Relaxed point defects in Si2N2O (Cmc21)

Each is one defect in a periodic cell, named by the atoms that it adds and removes. Nearby atoms may have rearranged, and its site needn't be the most stable one. Unless it was free, the lattice is the bulk crystal's, which may come from another functional.

N in place of one Si atom (N33O16Si31, charge -5), loosely relaxed in r2SCAN:
80
Lattice="8.885 -5.5016 0 -8.885 -5.5016 0 0 -5.5016 -9.7122" pbc="T T T"
N -6.575 -11.699 -9.359
N 2.004 -11.649 -9.183
N 2.577 -8.933 -9.185
N 2.83 -14.353 -9.135
N -1.955 -11.712 -9.079
N -2.498 -8.904 -9.06
N 5.801 -8.939 -9.097
N -1.628 -6.203 -8.977
O -0.454 -14.523 -8.777
O 4.584 -12.341 -8.56
O 0.013 -9.871 -8.567
Si 3.002 -12.895 -8.451
Si 1.64 -10.147 -8.428
Si 2.924 -7.327 -8.402
Si -2.909 -13.012 -8.314
Si -1.584 -10.197 -8.339
Si -2.768 -7.32 -8.31
O -4.405 -12.4 -8.135
Si 8.136 -10.348 -8.033
N 0.693 -5.557 -7.419
N 2.553 -13.013 -6.759
N 2.033 -10.302 -6.759
N -1.99 -10.339 -6.663
N 2.398 -7.599 -6.747
N -2.359 -13.14 -6.645
N -2.548 -7.597 -6.621
N -1.791 -4.903 -6.533
N 1.498 -4.742 -6.436
O 0.038 -12.039 -6.184
O -4.543 -9.459 -6.2
O 4.513 -9.362 -6.123
Si -6.184 -9.116 -6.12
Si 1.636 -11.796 -6.015
Si 2.914 -9.034 -5.993
Si 1.321 -6.426 -6.032
Si -1.549 -11.844 -5.915
Si -2.975 -9.119 -5.923
Si 6.127 -9.132 -5.916
Si -1.598 -6.43 -5.762
O -0.135 -7.111 -5.57
N -6.462 -8.949 -4.384
N 1.957 -11.659 -4.338
N 2.511 -8.936 -4.325
N 1.981 -6.238 -4.318
N -1.919 -11.685 -4.229
N -2.55 -8.965 -4.238
N 6.423 -8.929 -4.195
N -2.12 -6.172 -4.145
O -4.509 -7.171 -3.762
O -0.003 -9.853 -3.703
O 4.479 -7.121 -3.689
O -0.03 -4.465 -3.733
Si -6.1 -7.481 -3.605
Si 1.579 -4.74 -3.618
Si 1.606 -10.16 -3.538
Si 2.87 -7.437 -3.535
Si -1.585 -10.168 -3.445
Si -2.954 -7.47 -3.437
Si 6.055 -7.423 -3.439
Si -1.599 -4.704 -3.437
N -6.522 -7.635 -1.987
N 2.064 -10.3 -1.924
N 2.484 -7.599 -1.882
N 1.924 -4.851 -1.909
N -1.995 -10.297 -1.78
N -2.526 -7.578 -1.795
N 6.479 -7.52 -1.757
N -1.897 -4.806 -1.747
O 4.376 -3.892 -1.619
O -4.354 -3.852 -1.478
O 0.071 -0.997 -1.396
O -0.005 -6.659 -1.325
Si 2.835 -3.573 -1.177
Si 1.589 -6.358 -1.122
Si -7.194 -6.281 -1.11
Si -3.004 -9.08 -0.994
Si 2.942 -9.091 -1.025
Si -1.575 -6.365 -1.026
Si 7.42 -6.239 -0.976
Si -2.834 -3.539 -1.033

N in place of one Si atom (N33O16Si31, charge -7), loosely relaxed in r2SCAN:
80
Lattice="8.885 -5.5016 0 -8.885 -5.5016 0 0 -5.5016 -9.7122" pbc="T T T"
N -6.428 -11.695 -9.371
N 1.971 -11.652 -9.176
N 2.578 -8.936 -9.174
N 2.921 -14.275 -9.141
N -1.906 -11.795 -9.088
N 5.783 -8.961 -9.14
N -2.45 -9.006 -8.978
N -1.629 -6.172 -8.993
O -0.437 -14.531 -8.744
O 0.038 -9.906 -8.51
Si -2.965 -7.286 -8.525
Si 2.991 -12.84 -8.38
Si -1.566 -10.271 -8.359
Si 1.647 -10.157 -8.413
Si 2.987 -7.342 -8.387
Si -2.852 -13.062 -8.335
O -4.35 -12.462 -8.061
O 4.432 -12.1 -8.113
Si 8.14 -10.395 -8.051
N 0.719 -5.597 -7.469
N -2.313 -13.188 -6.663
N 2.427 -13.063 -6.728
N -2.015 -10.385 -6.682
N 2.055 -10.324 -6.741
N -2.556 -7.604 -6.703
N 2.408 -7.618 -6.747
N -1.772 -4.927 -6.561
N 1.53 -4.788 -6.458
O 0.022 -12.003 -6.16
O -4.563 -9.453 -6.199
O 4.526 -9.366 -6.132
Si -6.201 -9.132 -6.1
Si 1.611 -11.8 -5.983
Si -2.966 -9.097 -6.005
Si 2.935 -9.048 -5.986
Si 1.314 -6.447 -6.043
Si -1.574 -11.857 -5.932
Si 6.156 -9.17 -5.931
Si -1.634 -6.475 -5.821
O -0.138 -7.114 -5.585
N -6.495 -8.97 -4.364
N -1.922 -11.69 -4.263
N 1.947 -11.662 -4.307
N -2.553 -8.974 -4.29
N 2.534 -8.941 -4.317
N 2.001 -6.248 -4.322
N 6.439 -8.965 -4.236
N -2.156 -6.187 -4.209
O -4.53 -7.212 -3.781
O -0.054 -4.521 -3.79
O 0.005 -9.853 -3.697
O 4.522 -7.141 -3.664
Si -6.114 -7.5 -3.594
Si 1.536 -4.766 -3.609
Si -1.599 -10.172 -3.484
Si 1.616 -10.151 -3.513
Si -2.956 -7.478 -3.478
Si 6.127 -7.473 -3.46
Si 2.907 -7.431 -3.532
Si -1.634 -4.744 -3.389
N -6.526 -7.63 -1.971
N 2.111 -10.269 -1.907
N 2.469 -7.569 -1.894
N 6.708 -7.534 -1.879
N 1.873 -4.845 -1.895
N -1.998 -10.289 -1.82
N -2.549 -7.603 -1.836
N -1.904 -4.853 -1.765
O 4.349 -3.928 -1.635
O -4.342 -3.733 -1.559
O -0.017 -6.745 -1.321
O 0.132 -0.881 -1.323
Si 2.817 -3.584 -1.172
Si 1.544 -6.366 -1.111
Si -1.605 -6.339 -1.078
Si -7.138 -6.245 -1.082
Si -3.013 -9.088 -1.033
Si 2.986 -9.023 -1.035
Si 7.44 -6.218 -0.987
Si -3.138 -2.949 -0.728

N in place of one Si atom (N33O16Si31, charge +2, atomic moments summing to 0.8 μB), loosely relaxed in r2SCAN:
80
Lattice="8.885 -5.5016 0 -8.885 -5.5016 0 0 -5.5016 -9.7122" pbc="T T T"
N -2.534 -14.411 -9.112
N -1.929 -11.689 -9.108
N 1.935 -11.729 -9.093
N 6.8 -11.684 -9.091
N -2.48 -8.954 -9.1
N 2.441 -8.896 -9.106
N -6.768 -11.477 -8.986
N -6.369 -9.169 -8.981
O -0.188 -15.274 -8.819
O 4.381 -12.79 -8.6
O -4.432 -12.596 -8.605
O 0.005 -9.865 -8.605
Si -2.849 -12.894 -8.335
Si 2.822 -12.946 -8.284
N -6.626 -10.303 -8.313
Si -1.562 -10.185 -8.344
Si 1.556 -10.189 -8.335
Si 7.209 -10.192 -8.348
Si -2.9 -7.476 -8.335
Si 2.929 -7.471 -8.3
N -6.709 -10.352 -6.976
N -2.528 -13.056 -6.665
N -1.93 -10.324 -6.672
N 1.929 -10.331 -6.666
N 6.896 -10.305 -6.673
N -2.484 -7.572 -6.673
N 2.498 -7.6 -6.672
N 2.458 -13.066 -6.645
O 0.013 -6.498 -6.255
O -0.022 -12.176 -6.162
O -4.416 -9.393 -6.193
O 4.424 -9.407 -6.164
Si 1.581 -6.358 -5.99
Si -1.589 -11.833 -5.905
Si 1.524 -11.819 -5.889
Si -2.83 -9.081 -5.912
Si 2.863 -9.113 -5.892
Si 5.994 -9.064 -5.909
Si -5.944 -9.014 -5.914
Si -1.589 -6.3 -5.935
N -6.411 -8.922 -4.271
N -1.943 -6.187 -4.261
N 1.979 -6.14 -4.329
N -1.952 -11.686 -4.236
N 1.917 -11.669 -4.228
N -2.517 -8.936 -4.24
N 2.478 -8.918 -4.232
N 6.371 -8.933 -4.241
O -0.027 -9.829 -3.73
O -4.463 -7.101 -3.725
O 4.439 -7.091 -3.698
O -0.008 -4.354 -3.749
Si -1.597 -10.178 -3.484
Si 1.534 -10.153 -3.498
Si -6.036 -7.394 -3.472
Si -2.879 -7.418 -3.5
Si 2.872 -7.408 -3.492
Si 6.018 -7.425 -3.477
Si -1.585 -4.675 -3.498
Si 1.556 -4.667 -3.504
N -1.966 -10.334 -1.815
N 1.909 -10.3 -1.819
N -2.499 -7.57 -1.83
N 2.489 -7.588 -1.785
N 6.409 -7.584 -1.811
N -6.421 -7.522 -1.776
N -1.956 -4.831 -1.829
N 1.951 -4.822 -1.832
O 0 -6.648 -1.328
O 4.418 -3.874 -1.276
O -4.444 -3.93 -1.236
Si -2.882 -9.072 -1.094
Si 2.877 -9.123 -1.098
Si -1.574 -6.333 -1.075
Si 1.56 -6.325 -1.065
Si -2.847 -3.59 -1.056
Si 2.845 -3.558 -1.067
O -0.001 -1.141 -1.062
Si -7.334 -6.251 -1.024
Si 7.275 -6.325 -1.02

N in place of one Si atom (N33O16Si31, charge -2, atomic moments summing to 0.7 μB), loosely relaxed in r2SCAN:
80
Lattice="8.885 -5.5016 0 -8.885 -5.5016 0 0 -5.5016 -9.7122" pbc="T T T"
O -0.067 -15.485 -9.279
N -2.476 -14.431 -9.127
N 2.688 -14.369 -9.101
N -1.941 -11.683 -9.14
N 6.87 -11.712 -9.147
N 1.902 -11.65 -9.099
N -2.563 -8.933 -9.136
N 2.473 -8.91 -9.089
N -6.932 -11.544 -8.789
O -4.427 -12.622 -8.599
O 4.425 -12.413 -8.479
Si 7.392 -10.207 -8.5
O -0.025 -9.812 -8.549
Si -2.854 -12.935 -8.379
Si 2.854 -12.921 -8.371
Si -1.602 -10.161 -8.381
Si -2.938 -7.407 -8.362
Si 1.568 -10.151 -8.334
Si 2.884 -7.432 -8.326
N 1.292 -5.605 -7.599
N 7.133 -10.335 -6.761
N -2.451 -13.091 -6.714
N 2.474 -13.044 -6.675
N -1.988 -10.333 -6.714
N 1.972 -10.315 -6.657
N -2.491 -7.581 -6.71
N -6.975 -10.391 -6.58
N 2.576 -7.624 -6.622
O 0.013 -12.104 -6.172
O 4.533 -9.477 -6.158
O -4.458 -9.399 -6.196
Si -1.562 -11.822 -5.956
Si -6.037 -9.052 -5.985
Si -2.89 -9.081 -5.95
Si 6.12 -9.123 -5.984
Si 1.594 -11.813 -5.881
Si 2.946 -9.132 -5.875
Si 1.523 -6.457 -5.883
Si -1.551 -6.376 -5.926
O -0.037 -6.929 -5.833
N -1.933 -11.674 -4.289
N -6.422 -8.945 -4.305
N -2.483 -8.93 -4.288
N 6.479 -8.932 -4.31
N -2.048 -6.153 -4.29
N 1.939 -11.679 -4.205
N 2.549 -8.986 -4.193
N 1.995 -6.226 -4.227
O -4.47 -7.151 -3.856
O 4.494 -7.147 -3.781
O 0.014 -4.453 -3.782
O 0.008 -9.854 -3.686
Si -1.573 -10.169 -3.515
Si -2.921 -7.427 -3.532
Si 2.917 -7.444 -3.477
Si 6.065 -7.444 -3.548
Si -1.557 -4.699 -3.52
Si 1.607 -4.7 -3.512
Si 1.585 -10.2 -3.382
Si -6.041 -7.454 -3.429
N -2.021 -10.342 -1.872
N -2.53 -7.583 -1.853
N 6.463 -7.608 -1.883
N -6.276 -7.56 -1.812
N 2.585 -7.481 -1.813
N -1.921 -4.836 -1.844
N 1.915 -4.79 -1.825
N 1.858 -10.148 -1.682
O -4.415 -3.881 -1.482
O 0.009 -6.687 -1.342
O 4.421 -4.005 -1.204
O 0.006 -1.005 -1.18
Si -2.916 -9.099 -1.081
Si -1.562 -6.358 -1.101
Si 1.589 -6.301 -1.07
Si 7.276 -6.332 -1.092
Si -2.869 -3.595 -1.116
Si 2.842 -3.506 -1.085
Si 2.943 -8.977 -0.993
Si -7.869 -5.448 -0.421

N in place of one Si atom (N33O16Si31, charge -4, atomic moments summing to 0.5 μB), loosely relaxed in r2SCAN:
80
Lattice="8.885 -5.5016 0 -8.885 -5.5016 0 0 -5.5016 -9.7122" pbc="T T T"
N -2.437 -14.462 -9.094
N 2.802 -14.349 -9.127
N -1.988 -11.686 -9.1
N 1.954 -11.65 -9.124
N -2.535 -8.898 -9.091
N 2.446 -8.92 -9.117
N 7.103 -11.674 -9.048
N -7.084 -11.614 -8.829
O -4.455 -12.652 -8.592
O 4.521 -12.348 -8.51
O -0.037 -9.873 -8.546
Si -2.868 -12.996 -8.353
Si 2.954 -12.898 -8.397
Si 1.567 -10.164 -8.356
Si 7.836 -10.057 -8.394
Si 2.83 -7.422 -8.354
Si -1.627 -10.171 -8.349
Si -2.822 -7.318 -8.325
N 1.038 -5.641 -7.7
N -2.481 -13.108 -6.67
N 2.527 -13.008 -6.707
N -2.008 -10.346 -6.681
N 1.957 -10.304 -6.68
N -2.512 -7.597 -6.652
N 2.528 -7.607 -6.665
N -7.096 -10.322 -6.587
N -1.847 -4.892 -6.612
O 0.012 -12.096 -6.162
O -4.504 -9.418 -6.172
O 4.488 -9.439 -6.138
Si -6.115 -9.068 -6.029
Si 1.462 -6.381 -6.018
Si -1.577 -11.849 -5.935
Si 1.607 -11.812 -5.917
Si 6.094 -9.16 -5.936
Si -2.935 -9.094 -5.926
Si 2.908 -9.089 -5.911
O -0.068 -6.953 -5.779
Si -1.581 -6.382 -5.846
N -1.929 -11.701 -4.263
N -2.505 -8.961 -4.258
N -6.462 -8.921 -4.324
N 1.971 -6.206 -4.289
N 1.96 -11.668 -4.242
N 2.515 -8.952 -4.238
N 6.414 -8.947 -4.234
N -2.033 -6.198 -4.181
O -4.468 -7.173 -3.829
O 4.475 -7.117 -3.737
O -0.015 -4.431 -3.742
O 0.008 -9.873 -3.641
Si 1.587 -4.702 -3.551
Si -1.583 -10.194 -3.484
Si -2.925 -7.464 -3.474
Si 2.875 -7.411 -3.519
Si 6.046 -7.441 -3.484
Si -1.582 -4.708 -3.472
Si 1.611 -10.19 -3.423
Si -6.053 -7.458 -3.447
N -2.061 -10.368 -1.863
N 2.539 -7.503 -1.85
N 1.926 -4.805 -1.857
N 2.006 -10.209 -1.765
N -6.286 -7.571 -1.825
N -2.535 -7.602 -1.803
N 6.471 -7.566 -1.817
N -1.912 -4.828 -1.784
O -4.364 -3.84 -1.501
O 0.046 -1.075 -1.364
O -0.003 -6.669 -1.292
O 4.422 -4.002 -1.189
Si -1.583 -6.364 -1.053
Si 1.589 -6.307 -1.084
Si -2.834 -3.556 -1.068
Si 2.844 -3.521 -1.1
Si -2.897 -9.13 -1.008
Si 2.982 -8.98 -1.026
Si 7.354 -6.291 -1.027
Si -7.822 -5.522 -0.586
O -0.033 -9.93 -0.062

Si in place of one O atom (N32O15Si33, charge +2), loosely relaxed in r2SCAN:
80
Lattice="8.885 -5.5016 0 -8.885 -5.5016 0 0 -5.5016 -9.7122" pbc="T T T"
N -2.311 -14.426 -9.076
N 2.316 -14.425 -9.077
N -6.968 -11.683 -9.068
N -1.929 -11.664 -9.084
N 1.928 -11.665 -9.084
N 6.971 -11.683 -9.069
N -2.494 -8.917 -9.081
N 2.493 -8.917 -9.083
O -4.403 -12.682 -8.643
O 4.404 -12.673 -8.633
O -0.001 -9.81 -8.559
Si -2.821 -12.928 -8.328
Si 2.822 -12.926 -8.327
Si -7.536 -10.192 -8.311
Si -1.567 -10.15 -8.324
Si 1.566 -10.15 -8.324
Si 7.541 -10.194 -8.309
Si -2.896 -7.412 -8.323
Si 2.897 -7.414 -8.324
N -2.493 -13.07 -6.655
N 2.491 -13.07 -6.655
N -1.954 -10.307 -6.652
N 1.952 -10.308 -6.651
N -7.053 -10.315 -6.65
N 7.054 -10.315 -6.648
N -2.552 -7.551 -6.647
N 2.555 -7.551 -6.648
O 0 -12.131 -6.155
O -4.488 -9.445 -6.172
O 4.488 -9.447 -6.173
O 0.001 -6.76 -6.152
Si -1.575 -11.825 -5.927
Si 1.574 -11.825 -5.925
Si -6.061 -9.099 -5.925
Si -2.925 -9.081 -5.933
Si 2.925 -9.081 -5.934
Si 6.061 -9.099 -5.925
Si -1.556 -6.353 -5.898
Si 1.559 -6.352 -5.899
N -1.923 -11.696 -4.23
N 1.923 -11.696 -4.229
N -6.394 -8.938 -4.242
N -2.524 -8.937 -4.247
N 2.525 -8.937 -4.248
N 6.395 -8.938 -4.243
N -1.932 -6.193 -4.226
N 1.935 -6.193 -4.227
O -4.443 -7.093 -3.69
O 4.443 -7.092 -3.688
O 0 -4.34 -3.665
Si -1.677 -10.194 -3.512
Si 1.678 -10.194 -3.509
Si -6.012 -7.451 -3.483
Si 6.013 -7.451 -3.484
Si -2.867 -7.415 -3.474
Si 2.868 -7.415 -3.474
Si -1.574 -4.675 -3.476
Si 1.574 -4.675 -3.477
O 0 -9.75 -3.369
N -1.885 -10.305 -1.777
N 1.891 -10.307 -1.777
N -6.362 -7.577 -1.799
N -2.43 -7.602 -1.803
N 2.431 -7.6 -1.803
N 6.365 -7.577 -1.801
N -2.011 -4.818 -1.817
N 2.01 -4.818 -1.817
Si -0.005 -9.291 -1.523
O -0.001 -6.531 -1.349
O 0.001 -1.095 -1.309
O -4.479 -3.916 -1.223
O 4.48 -3.922 -1.221
Si -2.864 -9.061 -0.98
Si 2.863 -9.061 -0.982
Si -7.292 -6.392 -1.016
Si 7.296 -6.395 -1.016
Si -1.581 -6.285 -1.043
Si 1.58 -6.285 -1.043
Si -2.895 -3.586 -1.024
Si 2.895 -3.588 -1.025

Si in place of one O atom (N32O15Si33, charge +4), loosely relaxed in r2SCAN:
80
Lattice="8.885 -5.5016 0 -8.885 -5.5016 0 0 -5.5016 -9.7122" pbc="T T T"
N -2.622 -14.411 -9.1
N 2.626 -14.411 -9.1
N -6.909 -11.71 -9.078
N -1.928 -11.701 -9.085
N 1.928 -11.701 -9.085
N 6.911 -11.711 -9.078
N -2.502 -8.967 -9.089
N 2.501 -8.966 -9.089
O -4.467 -12.556 -8.584
O 4.468 -12.552 -8.582
O 0 -9.831 -8.618
Si -2.899 -12.861 -8.3
Si 2.901 -12.86 -8.3
Si -6.784 -10.247 -8.292
Si -1.549 -10.192 -8.329
Si 1.548 -10.192 -8.329
Si 6.784 -10.249 -8.291
Si -2.888 -7.506 -8.306
Si 2.889 -7.506 -8.307
N -6.886 -10.317 -6.653
N -1.912 -10.328 -6.652
N 1.911 -10.327 -6.652
N 6.886 -10.318 -6.652
N -2.486 -7.585 -6.658
N 2.486 -7.584 -6.659
N -2.534 -13.061 -6.64
N 2.534 -13.06 -6.64
O 0 -12.213 -6.163
O -4.426 -9.425 -6.161
O 4.426 -9.424 -6.161
O 0 -6.603 -6.183
Si -1.555 -11.844 -5.915
Si 1.556 -11.844 -5.915
Si -2.855 -9.097 -5.917
Si 2.856 -9.096 -5.918
Si -5.972 -9.048 -5.861
Si 5.972 -9.048 -5.861
Si -1.567 -6.35 -5.898
Si 1.567 -6.35 -5.898
N -1.891 -11.678 -4.218
N 1.892 -11.678 -4.218
N -6.389 -8.937 -4.217
N -2.491 -8.91 -4.241
N 2.493 -8.91 -4.241
N 6.388 -8.938 -4.217
N -1.954 -6.18 -4.243
N 1.955 -6.18 -4.244
O 0 -4.344 -3.805
O -4.477 -7.083 -3.697
O 4.478 -7.081 -3.694
Si -1.678 -10.169 -3.489
Si 1.68 -10.169 -3.49
Si -6.042 -7.435 -3.485
Si -2.897 -7.387 -3.487
Si 2.898 -7.386 -3.487
Si 6.044 -7.435 -3.484
Si -1.549 -4.682 -3.49
Si 1.549 -4.681 -3.49
O 0.001 -9.789 -3.198
N -2.006 -10.281 -1.769
N 2.006 -10.281 -1.768
N -6.47 -7.6 -1.815
N -2.524 -7.557 -1.809
N 2.522 -7.556 -1.81
N 6.474 -7.6 -1.814
N -1.868 -4.832 -1.806
N 1.867 -4.832 -1.807
O -4.364 -3.914 -1.368
O 4.364 -3.918 -1.363
Si 0.002 -9.696 -1.341
O -0.001 -6.754 -1.313
O 0.002 -11.658 -1.249
Si -3.007 -9.008 -1.073
Si 3.007 -9.007 -1.074
Si -2.795 -3.619 -1.057
Si 2.795 -3.62 -1.057
Si -7.209 -6.334 -1.034
Si -1.554 -6.342 -1.047
Si 1.553 -6.342 -1.047
Si 7.212 -6.333 -1.034

Si in place of one O atom (N32O15Si33, charge +6), loosely relaxed in r2SCAN:
80
Lattice="8.885 -5.5016 0 -8.885 -5.5016 0 0 -5.5016 -9.7122" pbc="T T T"
N -2.507 -14.392 -9.098
N 2.509 -14.392 -9.097
N -6.856 -11.703 -9.057
N -1.888 -11.68 -9.069
N 1.889 -11.68 -9.069
N 6.857 -11.703 -9.057
N -2.538 -8.971 -9.082
N 2.538 -8.97 -9.081
O -4.419 -12.583 -8.604
O 4.42 -12.581 -8.604
O 0 -9.757 -8.592
Si -2.852 -12.843 -8.285
Si 2.853 -12.843 -8.285
Si -1.538 -10.163 -8.312
Si 1.539 -10.163 -8.312
Si -2.943 -7.521 -8.288
Si 2.943 -7.521 -8.289
Si -6.735 -10.254 -8.247
Si 6.736 -10.254 -8.247
N -2.515 -7.572 -6.65
N 2.516 -7.572 -6.651
N -2.519 -13.063 -6.627
N 2.52 -13.062 -6.628
N -6.905 -10.316 -6.625
N -1.914 -10.315 -6.631
N 1.915 -10.315 -6.63
N 6.905 -10.316 -6.625
O -4.452 -9.433 -6.208
O 4.452 -9.433 -6.208
O 0 -6.641 -6.2
O 0 -12.194 -6.137
Si -1.554 -11.841 -5.917
Si 1.555 -11.842 -5.917
Si -2.897 -9.087 -5.94
Si 2.897 -9.087 -5.94
Si -1.557 -6.36 -5.893
Si 1.557 -6.36 -5.893
Si -5.984 -9.048 -5.849
Si 5.984 -9.048 -5.849
N -1.907 -11.699 -4.206
N 1.907 -11.699 -4.206
N -6.356 -8.947 -4.196
N -2.574 -8.889 -4.24
N 2.576 -8.889 -4.239
N 6.356 -8.947 -4.196
N -1.914 -6.181 -4.23
N 1.914 -6.181 -4.23
O 0.001 -4.294 -3.79
O -4.471 -7.016 -3.706
O 4.472 -7.015 -3.706
Si -1.762 -10.163 -3.602
Si 1.763 -10.163 -3.602
Si -6.007 -7.446 -3.489
Si 6.008 -7.446 -3.488
Si -2.906 -7.34 -3.483
Si 2.907 -7.34 -3.483
Si -1.54 -4.67 -3.481
Si 1.54 -4.67 -3.481
O 0.001 -9.824 -3.402
Si 0 -10.086 -1.764
N -6.387 -7.591 -1.799
N 6.387 -7.591 -1.798
N -2.535 -7.517 -1.805
N 2.535 -7.517 -1.805
N -1.863 -4.817 -1.792
N 1.864 -4.817 -1.792
N -1.795 -10.199 -1.747
N 1.796 -10.2 -1.745
O 0 -6.865 -1.306
O -4.446 -3.984 -1.346
O 4.447 -3.986 -1.344
O 0 -0.709 -1.211
Si -2.966 -8.941 -1.041
Si 2.967 -8.941 -1.041
Si -7.139 -6.38 -0.979
Si 7.14 -6.38 -0.979
Si -1.537 -6.326 -1.033
Si 1.537 -6.326 -1.033
Si -2.857 -3.652 -1.041
Si 2.858 -3.652 -1.041

Si in place of one O atom (N32O15Si33, charge -2), loosely relaxed in r2SCAN:
80
Lattice="8.885 -5.5016 0 -8.885 -5.5016 0 0 -5.5016 -9.7122" pbc="T T T"
Si -0.002 -14.354 -9.098
N -6.97 -11.704 -9.094
N -1.996 -11.715 -9.123
N 1.997 -11.715 -9.122
N 6.973 -11.703 -9.094
N -5.944 -9.015 -9.065
N 5.947 -9.017 -9.065
N -2.511 -8.949 -9.11
N 2.51 -8.949 -9.11
O -0.001 -9.916 -8.623
O -4.502 -12.463 -8.513
O 4.504 -12.457 -8.509
Si -2.956 -12.957 -8.35
Si -1.59 -10.214 -8.371
Si 1.589 -10.214 -8.371
Si -7.249 -10.085 -8.39
Si 7.253 -10.083 -8.39
Si 2.958 -12.955 -8.349
Si -2.836 -7.414 -8.344
Si 2.837 -7.415 -8.343
N -2.54 -13.084 -6.671
N 2.54 -13.083 -6.671
N -6.846 -10.357 -6.671
N 6.847 -10.358 -6.672
N -1.936 -10.349 -6.691
N 1.935 -10.348 -6.691
N -2.442 -7.607 -6.679
N 2.444 -7.607 -6.678
O 0 -12.166 -6.125
O -4.405 -9.399 -6.109
O 4.405 -9.4 -6.109
O 0 -6.614 -6.129
Si -1.582 -11.865 -5.933
Si 1.582 -11.864 -5.933
Si -5.991 -9.098 -5.915
Si -2.828 -9.094 -5.92
Si 2.829 -9.094 -5.92
Si 5.992 -9.099 -5.915
Si -1.584 -6.318 -5.929
Si 1.585 -6.317 -5.929
N -1.961 -11.691 -4.263
N 1.963 -11.691 -4.263
N -2.451 -8.937 -4.254
N 2.453 -8.937 -4.253
N -6.396 -8.941 -4.243
N 6.397 -8.942 -4.243
N -1.959 -6.195 -4.244
N 1.96 -6.195 -4.244
O -4.442 -7.134 -3.715
O 4.444 -7.133 -3.715
O 0.001 -4.367 -3.748
O 0.001 -9.903 -3.641
Si -1.591 -10.199 -3.468
Si 1.592 -10.199 -3.467
Si -6.026 -7.435 -3.48
Si -2.862 -7.446 -3.484
Si 2.863 -7.445 -3.484
Si 6.027 -7.435 -3.481
Si -1.572 -4.691 -3.489
Si 1.573 -4.69 -3.489
N -2.075 -10.352 -1.84
N 2.076 -10.351 -1.839
N -6.449 -7.569 -1.822
N -2.496 -7.595 -1.813
N 2.497 -7.595 -1.813
N 6.45 -7.57 -1.823
N -1.94 -4.836 -1.821
N 1.94 -4.837 -1.82
O -4.37 -3.857 -1.492
O 4.369 -3.858 -1.491
O 0 -6.525 -1.445
O 0 -1.085 -1.388
Si -2.967 -9.096 -1.058
Si 2.967 -9.095 -1.057
Si -1.568 -6.358 -1.068
Si 1.568 -6.359 -1.067
Si -2.831 -3.571 -1.087
Si 2.83 -3.572 -1.087
Si -7.326 -6.287 -1.041
Si 7.327 -6.288 -1.042

Si in place of one O atom (N32O15Si33, charge -4), loosely relaxed in r2SCAN:
80
Lattice="8.885 -5.5016 0 -8.885 -5.5016 0 0 -5.5016 -9.7122" pbc="T T T"
Si -0.295 -14.183 -9.354
N 2.009 -11.68 -9.155
N 7.042 -11.758 -9.074
N -7 -11.654 -9.146
N -2.033 -11.696 -9.057
N -6.078 -8.997 -9.067
N -2.522 -8.959 -9.079
N 2.517 -8.883 -9.139
N 5.678 -8.875 -9.108
O 0 -9.905 -8.598
O 4.505 -12.482 -8.516
Si 2.944 -12.961 -8.383
Si -1.605 -10.222 -8.356
Si 1.604 -10.167 -8.405
Si -7.644 -10.072 -8.403
Si 2.821 -7.318 -8.357
Si -3.042 -12.935 -8.335
O -4.548 -12.261 -8.338
Si -2.82 -7.416 -8.338
Si 7.864 -10.352 -8.215
N 2.517 -13.059 -6.7
N -6.95 -10.323 -6.68
N -1.948 -10.344 -6.662
N 1.965 -10.323 -6.724
N -2.454 -7.607 -6.657
N 2.423 -7.588 -6.695
N -2.536 -13.097 -6.646
N 6.974 -10.39 -6.623
O 0 -12.129 -6.146
O -4.444 -9.385 -6.134
O 4.439 -9.408 -6.091
Si 1.582 -11.83 -5.963
Si -6.041 -9.094 -5.963
Si -1.595 -11.869 -5.926
Si -2.862 -9.098 -5.914
Si 2.861 -9.068 -5.949
Si 6.057 -9.137 -5.932
O 0.012 -6.752 -5.946
Si -1.564 -6.359 -5.861
Si 1.573 -6.303 -5.922
N 1.951 -11.654 -4.289
N -6.429 -8.904 -4.282
N 2.45 -8.913 -4.281
N 2.041 -6.163 -4.253
N -1.935 -11.719 -4.24
N -2.504 -8.966 -4.246
N 6.433 -8.995 -4.227
N -1.971 -6.228 -4.202
O -4.459 -7.121 -3.766
O 0.009 -4.412 -3.753
O 4.493 -7.177 -3.741
O -0.027 -9.877 -3.646
Si 1.571 -10.16 -3.49
Si -2.885 -7.46 -3.461
Si 6.072 -7.495 -3.467
Si -6.037 -7.41 -3.516
Si 2.91 -7.437 -3.501
Si 1.589 -4.674 -3.505
Si -1.623 -10.209 -3.443
Si -1.558 -4.755 -3.402
N 2.056 -10.308 -1.867
N -6.442 -7.527 -1.857
N -2.112 -10.374 -1.821
N -2.511 -7.627 -1.834
N 2.583 -7.576 -1.825
N 6.459 -7.622 -1.8
N 1.977 -4.785 -1.842
N -1.88 -4.928 -1.742
O 0.114 -6.478 -1.607
O 4.361 -3.876 -1.618
O -4.359 -3.917 -1.429
O -0.008 -1.06 -1.445
Si -7.336 -6.255 -1.074
Si 1.646 -6.316 -1.121
Si -2.788 -3.665 -1.065
Si 2.872 -3.522 -1.116
Si -3.01 -9.084 -1.009
Si 2.978 -9.097 -1.03
Si 7.311 -6.302 -1.029
Si -1.375 -6.696 -0.903
